Relaxed structures: P6/mmm LaGa2(0001) on P63/mmc Mg(0001)

7 cells of LaGa2(0001) on 13 of Mg(0001), with [1-540] along [7-5-20]; the film is strained by +0.0% and +0.0% in the plane and +0.1% along its normal. The learned potential PET-MAD placed the film on the substrate, for up to three pairs of terminations. DFT then relaxed up to 6 Å on each side of the interface, with the rest of the substrate held and the rest of the film rigid, and the same atoms of each slab alone.

The interface (42 Ga, 21 La and 65 Mg atoms), relaxed in r2SCAN+rVV10:
128
Lattice="-3.1418 10.8834 0 -7.8544 -8.1625 0 0 0 38.4" pbc="T T F"
Mg -7.854 -4.534 7.446
Mg -4.713 -4.534 7.446
Mg -9.425 -1.814 7.446
Mg -6.283 -1.814 7.446
Mg -3.142 -1.814 7.446
Mg -7.854 0.907 7.446
Mg -4.713 0.907 7.446
Mg -1.571 0.907 7.446
Mg -9.425 3.628 7.446
Mg -6.283 3.628 7.446
Mg -3.142 3.628 7.446
Mg -4.713 6.349 7.446
Mg -3.142 9.07 7.446
Mg -7.853 -6.35 10.063
Mg -6.282 -3.629 10.063
Mg -7.853 -0.908 10.063
Mg -4.711 -0.908 10.063
Mg -1.57 -0.908 10.063
Mg -9.424 1.813 10.063
Mg -6.282 1.813 10.063
Mg -3.14 1.813 10.063
Mg -7.853 4.534 10.063
Mg -4.711 4.534 10.063
Mg -1.57 4.534 10.063
Mg -6.282 7.254 10.063
Mg -3.14 7.254 10.063
Mg -7.854 -4.535 12.66
Mg -4.713 -4.535 12.66
Mg -9.425 -1.814 12.66
Mg -6.284 -1.814 12.66
Mg -3.142 -1.814 12.66
Mg -7.854 0.907 12.66
Mg -4.713 0.907 12.66
Mg -1.571 0.907 12.66
Mg -9.425 3.628 12.66
Mg -6.284 3.628 12.66
Mg -3.142 3.628 12.66
Mg -4.713 6.349 12.66
Mg -3.142 9.069 12.66
Mg -7.885 -6.31 15.216
Mg -4.774 -0.923 15.227
Mg -1.527 -0.906 15.223
Mg -9.396 1.769 15.225
Mg -3.163 1.772 15.221
Mg -7.85 4.544 15.164
Mg -4.728 4.539 15.17
Mg -1.558 4.596 15.225
Mg -6.279 7.243 15.168
Mg -6.285 -3.591 15.261
Mg -6.325 1.794 15.268
Mg -3.121 7.238 15.268
Mg -7.865 -0.909 15.443
Mg -3.11 -1.8 17.577
Mg -9.449 3.633 17.584
Mg -3.125 3.581 17.587
Mg -4.673 -4.566 17.742
Mg -6.27 3.65 17.748
Mg -4.734 6.319 17.738
Mg -7.824 -4.549 17.777
Mg -4.702 0.923 17.785
Mg -1.567 0.905 17.844
Mg -3.15 9.046 17.804
Mg -9.475 -1.903 18.225
Mg -6.192 -1.836 18.178
Mg -7.878 0.992 18.224
Ga -3.326 -3.033 20.042
Ga -8.228 4.019 20.049
Ga -3.518 -0.524 20.06
Ga -10.302 2.6 20.056
Ga -1.773 3.319 20.051
Ga -4.035 4.407 20.061
Ga -7.633 -3.377 20.331
Ga -5.786 0.467 20.333
Ga -5.378 -4.4 20.41
Ga -7.812 -0.924 20.407
Ga -10.032 0.144 20.36
Ga -6.02 2.931 20.407
Ga -4.194 6.863 20.386
Ga -1.522 0.89 20.598
La -6.252 5.429 22.33
La -7.338 -5.838 22.36
La -5.543 -1.963 22.374
La -8.047 1.562 22.379
La -3.786 1.943 22.363
La -1.993 5.796 22.377
La -4.456 9.29 22.363
Ga -5.349 -4.42 24.606
Ga -7.593 -3.384 24.606
Ga -3.329 -2.995 24.606
Ga -7.817 -0.922 24.606
Ga -3.553 -0.534 24.606
Ga -10.061 0.114 24.606
Ga -5.797 0.503 24.606
Ga -1.534 0.892 24.606
Ga -10.286 2.576 24.606
Ga -6.022 2.965 24.606
Ga -1.758 3.353 24.606
Ga -8.266 4.001 24.606
Ga -4.002 4.39 24.606
Ga -4.226 6.852 24.606
La -7.36 -5.845 26.753
La -5.565 -1.958 26.753
La -8.033 1.54 26.753
La -3.769 1.928 26.753
La -6.238 5.427 26.753
La -1.974 5.815 26.753
La -4.443 9.314 26.753
Ga -5.346 -4.424 29.096
Ga -7.589 -3.388 29.065
Ga -3.326 -2.999 29.065
Ga -7.815 -0.925 29.096
Ga -3.551 -0.537 29.096
Ga -10.058 0.11 29.065
Ga -5.794 0.499 29.065
Ga -1.53 0.887 29.065
Ga -10.283 2.573 29.096
Ga -6.019 2.962 29.096
Ga -1.756 3.35 29.096
Ga -8.263 3.997 29.065
Ga -3.999 4.386 29.065
Ga -4.224 6.848 29.096
La -7.367 -5.845 31.003
La -5.571 -1.958 31.003
La -8.04 1.541 31.003
La -3.776 1.929 31.003
La -6.245 5.428 31.003
La -1.981 5.816 31.003
La -4.449 9.315 31.003

The strained slab of P6/mmm LaGa2(0001) alone (42 Ga and 21 La atoms), relaxed in r2SCAN+rVV10:
63
Lattice="-3.1418 10.8834 0 -7.8544 -8.1625 0 0 0 24" pbc="T T F"
Ga -5.347 -4.42 6.619
Ga -7.587 -3.384 6.62
Ga -3.323 -2.996 6.62
Ga -7.816 -0.921 6.619
Ga -3.552 -0.533 6.619
Ga -10.055 0.114 6.62
Ga -5.792 0.502 6.62
Ga -1.528 0.891 6.62
Ga -10.284 2.577 6.619
Ga -6.02 2.965 6.619
Ga -1.756 3.354 6.619
Ga -8.26 4.001 6.62
Ga -3.996 4.389 6.62
Ga -4.225 6.852 6.619
La -7.364 -5.845 8.546
La -5.569 -1.958 8.547
La -8.037 1.54 8.547
La -3.774 1.929 8.546
La -6.242 5.427 8.547
La -1.978 5.815 8.547
La -4.447 9.314 8.547
Ga -5.347 -4.42 10.853
Ga -7.591 -3.383 10.853
Ga -3.327 -2.995 10.853
Ga -7.815 -0.922 10.853
Ga -3.551 -0.533 10.853
Ga -10.059 0.115 10.853
Ga -5.795 0.504 10.853
Ga -1.532 0.892 10.853
Ga -10.284 2.577 10.853
Ga -6.02 2.965 10.853
Ga -1.756 3.354 10.853
Ga -8.264 4.002 10.853
Ga -4 4.39 10.853
Ga -4.225 6.852 10.853
La -7.358 -5.845 13
La -5.563 -1.958 13
La -8.031 1.54 13
La -3.768 1.929 13
La -6.236 5.427 13
La -1.972 5.816 13
La -4.441 9.314 13
Ga -5.344 -4.423 15.343
Ga -7.588 -3.388 15.312
Ga -3.324 -2.999 15.312
Ga -7.813 -0.925 15.343
Ga -3.549 -0.536 15.343
Ga -10.056 0.11 15.312
Ga -5.792 0.499 15.312
Ga -1.528 0.888 15.312
Ga -10.281 2.573 15.343
Ga -6.018 2.962 15.343
Ga -1.754 3.351 15.343
Ga -8.261 3.998 15.312
Ga -3.997 4.386 15.312
Ga -4.222 6.849 15.343
La -7.365 -5.844 17.25
La -5.569 -1.957 17.25
La -8.038 1.541 17.25
La -3.774 1.93 17.25
La -6.243 5.428 17.25
La -1.979 5.817 17.25
La -4.447 9.315 17.25

The interface (42 Ga, 21 La and 65 Mg atoms), relaxed in r2SCAN+rVV10:
128
Lattice="-3.1418 10.8834 0 -7.8544 -8.1625 0 0 0 38.4" pbc="T T F"
Mg -7.854 -4.534 7.246
Mg -4.713 -4.534 7.246
Mg -9.425 -1.814 7.246
Mg -6.283 -1.814 7.246
Mg -3.142 -1.814 7.246
Mg -7.854 0.907 7.246
Mg -4.713 0.907 7.246
Mg -1.571 0.907 7.246
Mg -9.425 3.628 7.246
Mg -6.283 3.628 7.246
Mg -3.142 3.628 7.246
Mg -4.713 6.349 7.246
Mg -3.142 9.07 7.246
Mg -7.853 -6.35 9.863
Mg -6.282 -3.629 9.863
Mg -7.853 -0.908 9.863
Mg -4.711 -0.908 9.863
Mg -1.57 -0.908 9.863
Mg -9.424 1.813 9.863
Mg -6.282 1.813 9.863
Mg -3.14 1.813 9.863
Mg -7.853 4.534 9.863
Mg -4.711 4.534 9.863
Mg -1.57 4.534 9.863
Mg -6.282 7.254 9.863
Mg -3.14 7.254 9.863
Mg -7.854 -4.535 12.46
Mg -4.713 -4.535 12.46
Mg -9.425 -1.814 12.46
Mg -6.284 -1.814 12.46
Mg -3.142 -1.814 12.46
Mg -7.854 0.907 12.46
Mg -4.713 0.907 12.46
Mg -1.571 0.907 12.46
Mg -9.425 3.628 12.46
Mg -6.284 3.628 12.46
Mg -3.142 3.628 12.46
Mg -4.713 6.349 12.46
Mg -3.142 9.069 12.46
Mg -1.575 4.482 14.942
Mg -3.145 7.265 14.906
Mg -7.824 -0.903 14.966
Mg -9.392 1.822 15.012
Mg -4.72 4.533 14.991
Mg -6.312 7.267 15.035
Mg -7.842 -6.385 15.079
Mg -6.3 -3.649 15.062
Mg -1.569 -0.91 15.067
Mg -6.261 1.83 15.097
Mg -3.14 1.79 15.107
Mg -7.855 4.537 15.087
Mg -4.714 -0.906 15.151
Mg -9.453 -1.853 17.297
Mg -4.632 6.412 17.445
Mg -3.181 3.719 17.548
Mg -3.046 8.99 17.494
Mg -7.978 -4.535 17.638
Mg -7.855 0.777 17.605
Mg -6.38 -1.887 17.7
Mg -6.234 3.693 17.74
Mg -4.693 -4.49 17.783
Mg -3.037 -1.822 17.779
Mg -1.565 0.906 17.778
Mg -9.399 3.54 17.803
Mg -4.742 0.911 17.884
La -9.077 -1.781 20.6
La -5.52 6.009 20.648
La -6.622 -5.272 20.688
La -4.822 -1.393 20.711
La -7.292 2.114 20.682
La -3.038 2.502 20.682
La -3.699 9.9 20.664
Ga -8.874 -4.228 22.742
Ga -2.573 -2.421 22.736
Ga -9.313 0.679 22.742
Ga -5.053 1.081 22.743
Ga -9.539 3.146 22.739
Ga -3.257 4.975 22.744
Ga -4.601 -3.85 22.762
Ga -6.855 -2.811 22.765
Ga -7.076 -0.356 22.777
Ga -2.804 0.043 22.8
Ga -0.788 1.469 22.777
Ga -5.278 3.547 22.759
Ga -7.52 4.577 22.807
Ga -3.474 7.424 22.762
La -6.625 -5.271 25.038
La -9.093 -1.771 25.029
La -4.827 -1.384 25.04
La -7.297 2.113 25.038
La -3.033 2.505 25.036
La -5.498 6 25.035
La -3.704 9.886 25.034
Ga -8.868 -4.234 27.242
Ga -4.604 -3.846 27.242
Ga -6.848 -2.809 27.242
Ga -2.584 -2.42 27.242
Ga -7.072 -0.347 27.242
Ga -2.808 0.041 27.242
Ga -9.316 0.689 27.242
Ga -5.053 1.078 27.242
Ga -0.789 1.467 27.242
Ga -9.541 3.151 27.242
Ga -5.277 3.54 27.242
Ga -7.521 4.576 27.242
Ga -3.257 4.965 27.242
Ga -3.482 7.426 27.242
La -6.617 -5.271 29.41
La -9.085 -1.773 29.41
La -4.822 -1.385 29.41
La -7.29 2.114 29.41
La -3.026 2.502 29.41
La -5.495 6.001 29.41
La -3.7 9.888 29.41
Ga -8.865 -4.243 31.308
Ga -4.601 -3.854 31.308
Ga -6.846 -2.818 31.309
Ga -2.582 -2.429 31.309
Ga -7.069 -0.356 31.308
Ga -2.806 0.033 31.308
Ga -9.314 0.681 31.309
Ga -5.05 1.069 31.309
Ga -0.786 1.458 31.309
Ga -9.538 3.142 31.308
Ga -5.274 3.531 31.308
Ga -7.519 4.567 31.309
Ga -3.255 4.956 31.309
Ga -3.479 7.418 31.308

The strained slab of P6/mmm LaGa2(0001) alone (42 Ga and 21 La atoms), relaxed in r2SCAN+rVV10:
63
Lattice="-3.1418 10.8834 0 -7.8544 -8.1625 0 0 0 24" pbc="T T F"
La -6.637 -5.261 6.663
La -9.106 -1.763 6.663
La -4.842 -1.374 6.663
La -7.31 2.124 6.663
La -3.047 2.513 6.663
La -5.515 6.011 6.663
La -3.72 9.898 6.663
Ga -8.88 -4.229 8.583
Ga -4.616 -3.84 8.583
Ga -7.085 -0.342 8.583
Ga -2.821 0.046 8.583
Ga -9.553 3.156 8.583
Ga -5.289 3.545 8.583
Ga -3.494 7.432 8.582
Ga -6.856 -2.799 8.785
Ga -2.592 -2.41 8.785
Ga -9.325 0.699 8.784
Ga -5.061 1.088 8.784
Ga -0.797 1.477 8.784
Ga -7.53 4.587 8.783
Ga -3.266 4.975 8.785
La -6.632 -5.266 10.974
La -9.101 -1.768 10.974
La -4.837 -1.379 10.974
La -7.305 2.119 10.974
La -3.042 2.508 10.974
La -5.51 6.006 10.974
La -3.715 9.893 10.974
Ga -8.88 -4.23 13.168
Ga -4.616 -3.841 13.168
Ga -6.86 -2.805 13.168
Ga -2.596 -2.416 13.168
Ga -7.085 -0.343 13.168
Ga -2.821 0.045 13.168
Ga -9.329 0.693 13.168
Ga -5.065 1.082 13.168
Ga -0.801 1.471 13.168
Ga -9.553 3.155 13.168
Ga -5.289 3.544 13.168
Ga -7.534 4.58 13.168
Ga -3.27 4.969 13.168
Ga -3.494 7.431 13.168
La -6.629 -5.267 15.336
La -9.098 -1.769 15.336
La -4.834 -1.38 15.336
La -7.303 2.118 15.336
La -3.039 2.506 15.336
La -5.507 6.005 15.336
La -3.712 9.892 15.336
Ga -8.877 -4.239 17.234
Ga -4.614 -3.85 17.234
Ga -6.858 -2.814 17.235
Ga -2.594 -2.425 17.235
Ga -7.082 -0.352 17.234
Ga -2.818 0.037 17.234
Ga -9.327 0.685 17.235
Ga -5.063 1.073 17.235
Ga -0.799 1.462 17.235
Ga -9.551 3.146 17.234
Ga -5.287 3.535 17.234
Ga -7.531 4.571 17.235
Ga -3.268 4.96 17.235
Ga -3.491 7.422 17.234
